Relaxed crystal structures

Ac3SiTe2 (Fddd), relaxed in r2SCAN+rVV10:
{"group": "Fddd", "origin": 2, "cell": {"a": 9.44, "b": 13.277, "c": 28.008}, "sites": [["Ac", "16e", 0.3512, 0.125, 0.125], ["Ac", "32h", 0.114, 0.364, 0.2127], ["Si", "16g", 0.125, 0.125, 0.0414], ["Te", "16g", 0.125, 0.125, 0.3776], ["Te", "16g", 0.125, 0.125, 0.5444]]}

Y3SiTe2 (Immm), relaxed in r2SCAN+rVV10:
{"group": "Immm", "cell": {"a": 4.247, "b": 6.022, "c": 13.027}, "sites": [["Y", "2a", 0, 0, 0], ["Y", "4i", 0, 0, 0.3546], ["Si", "2d", 0.5, 0, 0.5], ["Te", "4j", 0.5, 0, 0.1735]]}
